Relaxed structures from a DFT study of the Σ53 (6-41)[11-2] symmetric tilt grain boundary in rock-salt TiN

They can include metastable forms and reference structures, such as a clean host or a free molecule. Learned potentials proposed many of the starting structures, and made any amorphous part.

One form of the boundary (82 N and 82 Ti atoms), relaxed in r2SCAN:
164
Lattice="5.1833 0 0 -1.7278 12.5784 0 0 0 24.8852" pbc="T T T"
Ti 3.888 0 0.007
N 3.024 6.289 0.007
N 2.154 1.189 0.293
Ti 1.304 7.467 0.306
Ti 0.43 2.397 0.582
N -0.424 8.649 0.596
N 3.866 3.554 0.853
Ti 3.042 9.852 0.874
N 1.294 11.024 1.148
Ti 2.171 4.783 1.174
N 0.425 5.935 1.48
Ti -0.418 12.243 1.456
N 4.749 0.844 1.745
Ti 3.893 7.139 1.765
Ti 3.007 2.015 2.059
N 2.171 8.289 2.073
N 1.288 3.203 2.32
Ti 0.477 9.463 2.368
Ti -0.455 4.343 2.584
N -1.283 10.664 2.582
N 3.018 5.602 2.926
Ti 2.133 11.873 2.855
N 2.176 0.518 3.232
Ti 1.246 6.745 3.323
Ti 0.414 1.626 3.545
N -0.399 7.953 3.595
N 3.881 2.823 3.801
Ti 3.091 9.104 3.826
N 1.321 10.302 4.042
Ti 2.124 4.065 4.053
Ti -0.461 11.544 4.21
N 0.387 5.203 4.258
N 4.746 0.167 4.583
Ti 3.804 6.333 4.616
Ti 3.023 1.388 4.976
N 2.225 7.658 5.08
N 1.339 2.487 5.397
Ti 0.546 8.87 5.364
Ti -0.321 3.763 5.526
N -1.233 10.026 5.5
Ti 2.302 11.2 5.534
N 3.105 4.847 5.582
Ti 2.271 3.763 6.932
N 0.514 4.847 6.876
Ti -0.289 11.2 6.924
N 1.359 10.026 6.958
N 3.931 2.487 7.061
Ti 3.137 8.87 7.093
N -0.367 7.658 7.377
Ti 0.431 1.388 7.481
Ti 1.213 6.333 7.841
N 2.154 0.167 7.874
N 2.978 5.203 8.199
Ti 2.131 11.544 8.247
Ti -0.468 4.065 8.405
N -1.271 10.302 8.416
Ti 0.499 9.104 8.631
N 1.289 2.823 8.656
Ti 3.005 1.626 8.913
N 2.193 7.953 8.863
Ti 3.838 6.745 9.135
N 4.767 0.518 9.226
N 0.427 5.602 9.531
Ti -0.458 11.873 9.602
Ti 2.137 4.343 9.873
N 1.308 10.664 9.875
N 3.879 3.203 10.138
Ti 3.068 9.463 10.089
Ti 0.415 2.015 10.398
N -0.421 8.289 10.384
N 2.157 0.844 10.713
Ti 1.302 7.139 10.693
N 3.017 5.935 10.978
Ti 2.174 12.243 11.002
Ti -0.421 4.783 11.284
N -1.297 11.024 11.309
N 1.275 3.554 11.604
Ti 0.45 9.852 11.584
Ti 3.021 2.397 11.875
N 2.168 8.649 11.861
N 4.746 1.189 12.165
Ti 3.896 7.467 12.151
Ti 1.296 0 12.45
N 0.432 6.289 12.45
Ti 2.151 5.111 12.749
N 1.301 11.389 12.735
N 3.879 3.929 13.039
Ti 3.026 10.182 13.025
Ti 0.414 2.726 13.316
N -0.411 9.025 13.296
N 2.161 1.554 13.591
Ti 1.285 7.796 13.616
Ti 3.873 0.335 13.898
N 3.03 6.643 13.922
Ti -0.438 5.439 14.207
N -1.293 11.735 14.187
N 1.285 4.29 14.516
Ti 0.449 10.564 14.502
Ti 2.979 3.115 14.811
N 2.168 9.375 14.762
N 4.739 1.914 15.025
Ti 3.91 8.235 15.027
Ti 1.322 0.705 15.298
N 0.437 6.977 15.369
N 1.28 12.06 15.675
Ti 2.209 5.833 15.765
N 3.854 4.625 16.037
Ti 3.042 10.953 15.987
N -0.425 9.756 16.244
Ti 0.364 3.475 16.269
N 2.135 2.276 16.484
Ti 1.332 8.514 16.495
Ti 3.916 1.035 16.653
N 3.069 7.375 16.701
N -1.291 12.412 17.026
Ti -0.349 6.245 17.059
Ti 0.433 11.19 17.419
N 1.231 4.92 17.523
Ti 2.91 3.708 17.807
N 2.117 10.091 17.839
N 4.688 2.552 17.942
Ti 1.153 1.378 17.977
N 0.35 7.731 18.024
Ti 3.776 8.815 17.969
N 2.942 7.731 19.318
Ti 3.745 1.378 19.366
N 2.097 2.552 19.401
Ti 1.185 8.815 19.374
Ti 0.318 3.708 19.536
N -0.475 10.091 19.503
N 3.823 4.92 19.82
Ti 3.025 11.19 19.924
Ti 2.243 6.245 20.284
N 1.301 12.412 20.317
N 0.477 7.375 20.642
Ti 1.325 1.035 20.69
Ti 3.923 8.514 20.847
N 4.727 2.276 20.858
Ti 2.956 3.475 21.074
N 2.166 9.756 21.099
N 1.263 4.625 21.305
Ti 0.45 10.953 21.356
Ti -0.382 5.833 21.577
N -1.312 12.06 21.668
Ti 3.914 0.705 22.045
N 3.029 6.977 21.974
N 2.147 1.914 22.318
Ti 1.319 8.235 22.316
Ti 0.387 3.115 22.532
N -0.424 9.375 22.58
N 3.876 4.29 22.827
Ti 3.04 10.564 22.841
Ti 2.154 5.439 23.136
N 1.299 11.735 23.156
Ti 1.282 0.335 23.444
N 0.439 6.643 23.42
Ti 3.876 7.796 23.727
N 4.753 1.554 23.752
Ti 3.006 2.726 24.026
N 2.181 9.025 24.047
N 1.288 3.929 24.304
Ti 0.434 10.182 24.318
Ti -0.44 5.111 24.594
N -1.29 11.389 24.607

One form of the boundary (82 N and 82 Ti atoms), relaxed in r2SCAN:
164
Lattice="5.1833 0 0 -1.7278 12.5784 0 0 0 24.9248" pbc="T T T"
N 2.156 12.387 0
Ti 2.166 1.008 0.291
N 1.291 7.319 0.27
N 0.438 2.178 0.561
Ti -0.438 8.495 0.594
Ti 3.911 3.373 0.841
N 3.014 9.674 0.851
N 2.164 4.565 1.103
Ti 1.29 10.858 1.193
Ti 0.402 5.766 1.364
N -0.432 12.057 1.458
Ti 4.757 0.659 1.747
N 3.897 6.976 1.751
N 3.037 1.833 2.046
Ti 2.143 8.089 2.076
Ti 1.328 2.998 2.317
N 0.426 9.292 2.35
N -0.415 4.205 2.529
Ti -1.305 10.503 2.584
Ti 2.98 5.419 2.748
N 2.15 11.719 2.915
N 1.283 6.605 3.13
Ti 2.112 0.295 3.301
Ti -0.422 7.835 3.501
N 0.462 1.532 3.581
Ti 3.901 2.71 3.795
N 3.064 8.922 3.874
N 2.179 3.866 3.969
Ti 0.553 5.049 4.074
Ti 1.362 10.138 4.072
N -0.462 11.352 4.219
Ti 2.894 12.553 4.578
N 3.072 1.262 5.039
Ti 1.382 2.513 5.409
N -0.373 3.699 5.449
Ti 3.138 4.836 5.473
Ti -1.177 10.012 5.548
N 0.472 8.717 5.563
N 2.258 11.068 5.553
Ti 2.122 7.542 6.027
N 3.888 6.334 6.442
Ti 0.419 5.108 6.793
N -0.368 11.265 6.847
N 2.199 3.851 6.914
Ti 1.348 10.215 6.994
Ti 4.042 2.683 7.137
N 3.032 8.966 7.193
N 0.5 1.504 7.361
Ti -0.457 7.788 7.46
Ti 2.057 0.197 7.816
N 1.316 6.659 7.768
Ti 3.012 5.423 8.151
N 2.109 11.67 8.194
N -0.417 4.179 8.382
Ti -1.34 10.501 8.408
Ti 1.375 3.008 8.61
N 0.432 9.313 8.716
N 3.045 1.826 8.87
Ti 2.162 8.132 8.945
Ti 4.705 0.641 9.14
N 3.898 6.963 9.255
Ti 0.443 5.768 9.528
N -0.445 12.064 9.527
N 2.165 4.55 9.846
Ti 1.284 10.855 9.907
Ti 3.92 3.364 10.083
N 3.012 9.665 10.151
N 0.441 2.179 10.373
Ti -0.438 8.485 10.436
Ti 2.169 1.024 10.692
N 1.295 7.292 10.701
Ti 3.026 6.093 10.988
N 2.158 12.414 10.987
N -0.423 4.907 11.273
Ti -1.297 11.242 11.271
Ti 1.306 3.718 11.576
N 0.415 10.029 11.602
N 3.033 2.546 11.865
Ti 2.146 8.846 11.867
Ti 4.742 1.351 12.136
N 3.89 7.646 12.132
Ti 0.43 6.43 12.444
N 1.3 0.192 12.463
N 2.165 5.259 12.733
Ti 1.29 11.571 12.753
N 3.017 10.401 13.024
Ti 3.894 4.083 13.056
N 0.441 2.904 13.313
Ti -0.456 9.205 13.303
N 1.292 8.013 13.566
Ti 2.166 1.721 13.656
Ti 3.053 6.813 13.826
N 3.888 0.522 13.92
N -0.441 5.602 14.213
Ti -1.301 11.919 14.21
Ti 1.312 4.489 14.539
N 0.419 10.745 14.509
N 3.03 3.286 14.812
Ti 2.127 9.58 14.779
Ti 4.761 2.076 15.046
N 3.87 8.374 14.992
Ti 0.475 7.16 15.21
N 1.306 0.859 15.378
N 2.173 5.974 15.593
Ti 1.344 12.283 15.764
Ti 3.878 4.744 15.963
N 2.994 11.046 16.043
N 0.392 3.656 16.337
Ti -0.445 9.869 16.257
N 1.277 8.712 16.431
Ti 2.093 2.44 16.534
Ti 2.903 7.53 16.536
N 3.918 1.227 16.682
Ti 0.561 0.026 17.04
N 0.383 11.316 17.501
Ti 0.317 7.742 17.936
N 3.829 8.879 17.911
Ti 2.074 10.066 17.872
N 1.198 1.511 18.016
Ti 4.632 2.566 18.01
N 2.983 3.861 18.026
Ti 1.333 5.037 18.489
N -0.432 6.245 18.904
N 3.823 1.313 19.31
Ti 3.036 7.47 19.255
N 1.256 8.728 19.376
Ti 2.107 2.364 19.457
Ti -0.586 9.895 19.599
N 0.423 3.613 19.655
N 2.955 11.074 19.824
Ti 3.913 4.791 19.923
N 2.14 5.919 20.231
Ti 1.398 12.382 20.279
Ti 0.443 7.156 20.613
N 1.346 0.908 20.656
N 3.873 8.399 20.845
Ti 4.795 2.077 20.87
Ti 2.081 9.571 21.072
N 3.024 3.265 21.178
N 0.41 10.752 21.332
Ti 1.294 4.447 21.407
Ti -1.249 11.938 21.603
N -0.442 5.615 21.718
N 3.9 0.514 21.99
Ti 3.012 6.81 21.99
N 1.29 8.029 22.308
Ti 2.171 1.723 22.37
Ti -0.465 9.214 22.545
N 0.444 2.913 22.614
N 3.014 10.399 22.836
Ti 3.893 4.094 22.899
N 2.16 5.286 23.164
Ti 1.287 11.554 23.155
N 1.298 0.165 23.449
Ti 0.43 6.486 23.45
Ti 4.753 1.336 23.733
N 3.879 7.672 23.735
Ti 2.15 8.86 24.039
N 3.041 2.549 24.065
Ti 1.31 3.733 24.33
N 0.423 10.032 24.327
N -0.435 4.932 24.594
Ti -1.287 11.228 24.599
Ti 3.025 6.149 24.907

One form of the boundary (82 N and 82 Ti atoms), relaxed in r2SCAN:
164
Lattice="5.1833 0 0 -1.7278 12.5784 0 0 0 24.9329" pbc="T T T"
N 1.682 2.509 0.006
Ti -0.033 3.709 0.28
N -0.908 9.992 0.304
N 3.421 4.887 0.577
Ti 2.543 11.176 0.577
Ti 1.706 6.101 0.864
N 0.808 12.355 0.863
N -0.049 7.257 1.135
Ti 0.823 1.003 1.18
N 4.267 2.154 1.462
Ti 3.425 8.478 1.46
Ti 2.556 3.367 1.725
N 1.684 9.641 1.745
N 0.827 4.528 2.045
Ti -0.04 10.819 2.07
N 3.413 11.994 2.343
Ti 4.294 5.679 2.359
Ti 3.387 0.53 2.625
N 2.566 6.898 2.587
N 1.654 1.79 2.869
Ti 0.806 8.065 2.861
Ti -0.1 2.952 3.295
N -0.887 9.307 3.251
N 3.437 4.2 3.556
Ti 2.571 10.464 3.65
Ti 1.713 5.355 3.816
N 0.84 11.637 3.857
Ti 0.839 0.311 4.137
N -0.025 6.534 4.059
Ti 3.398 7.73 4.233
N 4.249 1.422 4.282
Ti 2.455 2.654 4.431
N 1.67 8.922 4.471
N 0.847 3.888 4.944
Ti -0.049 10.166 4.911
Ti 4.415 5.105 5.332
N 3.518 11.315 5.455
N 2.626 6.237 5.616
Ti 1.861 12.555 5.575
N 1.802 1.148 5.67
Ti 0.985 7.433 5.669
N 1.826 8.651 6.928
Ti 2.774 2.292 6.983
Ti 0.94 0.043 7.096
N 4.377 1.189 7.077
N 0.064 6.278 7.139
Ti 3.522 7.535 7.096
Ti 1.826 5.178 7.369
N 0.934 11.43 7.423
N 3.556 3.918 7.748
Ti 2.562 10.141 7.845
N -0.86 9.013 8.147
Ti 0.001 2.683 8.22
Ti 0.851 7.858 8.449
N 1.767 1.49 8.457
Ti 3.5 0.242 8.716
N 2.636 6.594 8.668
Ti 4.378 5.369 8.89
N 3.506 11.733 8.93
N 0.932 4.27 9.223
Ti -0.023 10.513 9.207
Ti 2.599 3.089 9.626
N 1.764 9.379 9.565
N 4.38 1.882 9.875
Ti 3.49 8.149 9.901
Ti 0.939 0.679 10.129
N 0.032 6.973 10.153
Ti 1.765 5.789 10.38
N 0.905 12.067 10.443
N 3.509 4.623 10.702
Ti 2.626 10.915 10.723
Ti 0.06 3.441 11.035
N -0.829 9.709 11.011
N 1.767 2.224 11.321
Ti 0.927 8.55 11.32
Ti 3.516 1.064 11.628
N 2.614 7.319 11.607
Ti -0.832 6.158 11.878
N -1.683 12.432 11.896
N 0.908 4.961 12.17
Ti 0.044 11.253 12.165
Ti 2.647 3.769 12.424
N 1.773 10.07 12.473
Ti 3.489 8.87 12.746
N 4.363 2.587 12.77
Ti 0.912 1.402 13.044
N 0.035 7.691 13.044
N 2.648 0.224 13.329
Ti 1.749 6.478 13.331
N 3.505 5.321 13.602
Ti 2.633 11.575 13.647
Ti 0.031 4.101 13.927
N -0.811 10.424 13.928
N 1.772 2.938 14.212
Ti 0.899 9.211 14.192
Ti 3.496 1.759 14.536
N 2.629 8.05 14.511
N 0.042 0.584 14.81
Ti -0.838 6.9 14.825
N 0.89 5.68 15.054
Ti 0.069 12.048 15.092
Ti 2.649 4.513 15.327
N 1.801 10.788 15.336
N 4.342 3.272 15.718
Ti 3.555 9.626 15.762
N 0.019 8.378 16.022
Ti 0.884 2.114 16.117
N 2.616 0.942 16.323
Ti 1.743 7.224 16.282
N 3.481 6.044 16.526
Ti 2.616 12.267 16.603
Ti 0.058 4.849 16.699
N -0.793 11.156 16.749
N 1.786 3.657 16.937
Ti 1.001 9.924 16.897
Ti 3.504 2.413 17.377
N 2.609 8.69 17.41
Ti -0.96 7.474 17.799
N -0.062 1.263 17.922
Ti 1.594 0.023 18.042
Ti 2.471 5.145 18.135
N 0.83 6.342 18.083
N 1.654 11.431 18.137
N 1.629 3.928 19.394
Ti 0.681 10.286 19.449
N -0.921 11.389 19.543
Ti -0.066 5.043 19.562
N 3.392 6.3 19.605
Ti 2.516 12.536 19.562
Ti 1.629 7.4 19.835
N 2.521 1.148 19.889
N -0.101 8.66 20.214
Ti 0.894 2.438 20.312
N 4.315 3.566 20.613
Ti 3.454 9.896 20.687
Ti 2.605 4.72 20.916
N 1.688 11.088 20.924
N 0.819 5.984 21.134
Ti -0.044 12.337 21.182
N -0.05 0.845 21.397
Ti -0.922 7.209 21.357
Ti 3.479 2.065 21.673
N 2.523 8.309 21.689
N 1.691 3.2 22.031
Ti 0.856 9.489 22.092
N -0.924 10.697 22.342
Ti -0.034 4.429 22.368
N 3.424 5.606 22.619
Ti 2.516 11.899 22.596
Ti 1.691 6.79 22.847
N 2.551 0.512 22.909
Ti 0.83 1.663 23.19
N -0.053 7.955 23.168
N 4.285 2.87 23.477
Ti 3.395 9.137 23.501
Ti 2.528 4.028 23.787
N 1.689 10.354 23.787
N 0.842 5.26 24.074
Ti -0.06 11.515 24.095
Ti 4.288 6.421 24.344
N 5.138 0.146 24.363
Ti 3.412 1.326 24.632
N 2.548 7.617 24.637
Ti 0.808 8.81 24.891

The cleaved cell (82 N and 82 Ti atoms, net moment 2.2 μB), relaxed in r2SCAN:
164
Lattice="5.1833 0 0 -1.7278 12.5784 0 0 0 37.8852" pbc="T T F"
N 0.693 4.831 7.028
Ti -0.203 11.152 7.089
N 1.362 10.028 7.221
Ti 2.277 3.78 7.413
N 3.913 2.516 7.546
Ti 3.014 8.842 7.673
N -0.478 7.635 7.843
Ti 0.329 1.341 7.925
N 2.141 0.103 8.027
Ti 1.084 6.386 8.076
N 3.027 5.184 8.4
Ti 2.126 11.484 8.431
Ti -0.362 4.058 8.491
N -1.285 10.328 8.606
N 1.309 2.834 8.899
Ti 0.413 9.11 8.874
Ti 2.987 1.587 9.151
N 2.157 7.955 9.182
N 4.76 0.502 9.516
Ti 3.832 6.695 9.47
N 0.421 5.592 9.791
Ti -0.458 11.831 9.819
N 1.318 10.692 10.121
Ti 2.156 4.356 10.153
N 3.891 3.212 10.406
Ti 3.066 9.511 10.393
Ti 0.436 2.055 10.681
N -0.435 8.305 10.689
Ti 1.314 7.163 10.928
N 2.152 0.839 10.976
Ti 2.181 12.276 11.243
N 3.008 5.939 11.273
Ti -0.426 4.799 11.55
N -1.295 11.042 11.571
N 1.284 3.563 11.871
Ti 0.457 9.874 11.87
N 2.169 8.662 12.134
Ti 3.033 2.394 12.171
N 4.753 1.196 12.427
Ti 3.887 7.475 12.439
Ti 1.296 0.003 12.707
N 0.431 6.294 12.716
Ti 2.159 5.106 12.995
N 1.303 11.402 12.998
N 3.886 3.935 13.304
Ti 3.024 10.189 13.291
Ti 0.41 2.723 13.576
N -0.405 9.036 13.56
N 2.167 1.56 13.854
Ti 1.279 7.791 13.885
Ti 3.872 0.325 14.169
N 3.034 6.648 14.19
Ti -0.44 5.433 14.497
N -1.287 11.743 14.452
N 1.288 4.293 14.78
Ti 0.443 10.57 14.77
N 2.171 9.385 15.027
Ti 2.987 3.13 15.077
N 4.743 1.921 15.291
Ti 3.921 8.253 15.295
Ti 1.33 0.724 15.561
N 0.441 6.984 15.634
N 1.283 12.065 15.943
Ti 2.222 5.854 16.02
N 3.855 4.631 16.314
Ti 3.048 10.964 16.253
Ti 0.369 3.481 16.546
N -0.422 9.763 16.515
N 2.139 2.282 16.753
Ti 1.335 8.52 16.764
Ti 3.924 1.038 16.923
N 3.075 7.384 16.97
Ti -0.335 6.247 17.318
N -1.286 12.419 17.289
Ti 0.443 11.198 17.669
N 1.238 4.928 17.779
Ti 2.91 3.705 18.049
N 2.119 10.096 18.103
Ti 1.152 1.383 18.248
N 4.692 2.561 18.217
Ti 3.776 8.817 18.235
N 0.354 7.742 18.292
Ti 3.744 1.383 19.637
N 2.946 7.742 19.594
N 2.1 2.561 19.668
Ti 1.185 8.817 19.651
Ti 0.319 3.705 19.836
N -0.472 10.096 19.782
N 3.83 4.928 20.106
Ti 3.035 11.198 20.216
Ti 2.257 6.247 20.567
N 1.306 12.419 20.596
N 0.483 7.384 20.915
Ti 1.332 1.038 20.962
N 4.731 2.282 21.132
Ti 3.927 8.52 21.121
Ti 2.961 3.481 21.339
N 2.169 9.763 21.371
N 1.264 4.631 21.571
Ti 0.456 10.964 21.632
Ti -0.37 5.854 21.865
N -1.309 12.065 21.942
Ti 3.921 0.724 22.324
N 3.033 6.984 22.251
N 2.151 1.921 22.595
Ti 1.329 8.253 22.59
Ti 0.395 3.13 22.808
N -0.421 9.385 22.858
N 3.88 4.293 23.105
Ti 3.034 10.57 23.115
Ti 2.152 5.433 23.388
N 1.305 11.743 23.434
Ti 1.28 0.325 23.716
N 0.442 6.648 23.695
N 4.759 1.56 24.031
Ti 3.87 7.791 24
Ti 3.002 2.723 24.31
N 2.187 9.036 24.325
N 1.294 3.935 24.581
Ti 0.432 10.189 24.595
Ti -0.433 5.106 24.89
N -1.288 11.402 24.887
Ti 3.887 0.003 25.179
N 3.023 6.294 25.169
Ti 1.295 7.475 25.446
N 2.161 1.196 25.458
Ti 0.441 2.394 25.714
N -0.422 8.662 25.752
N 3.876 3.563 26.014
Ti 3.049 9.874 26.015
Ti 2.166 4.799 26.335
N 1.296 11.042 26.314
N 0.416 5.939 26.612
Ti -0.41 12.276 26.642
N 4.744 0.839 26.909
Ti 3.906 7.163 26.958
Ti 3.028 2.055 27.204
N 2.157 8.305 27.196
N 1.299 3.212 27.479
Ti 0.474 9.511 27.492
Ti -0.436 4.356 27.733
N -1.273 10.692 27.764
N 3.013 5.592 28.094
Ti 2.133 11.831 28.066
N 2.169 0.502 28.37
Ti 1.24 6.695 28.415
Ti 0.396 1.587 28.734
N -0.435 7.955 28.703
N 3.901 2.834 28.986
Ti 3.004 9.11 29.011
N 1.307 10.328 29.279
Ti 2.23 4.058 29.394
N 0.436 5.184 29.485
Ti -0.466 11.484 29.454
Ti 3.676 6.386 29.809
N 4.733 0.103 29.858
Ti 2.921 1.341 29.96
N 2.113 7.635 30.042
Ti 0.422 8.842 30.212
N 1.321 2.516 30.339
Ti -0.315 3.78 30.472
N -1.23 10.028 30.665
Ti 2.388 11.152 30.797
N 3.285 4.831 30.857
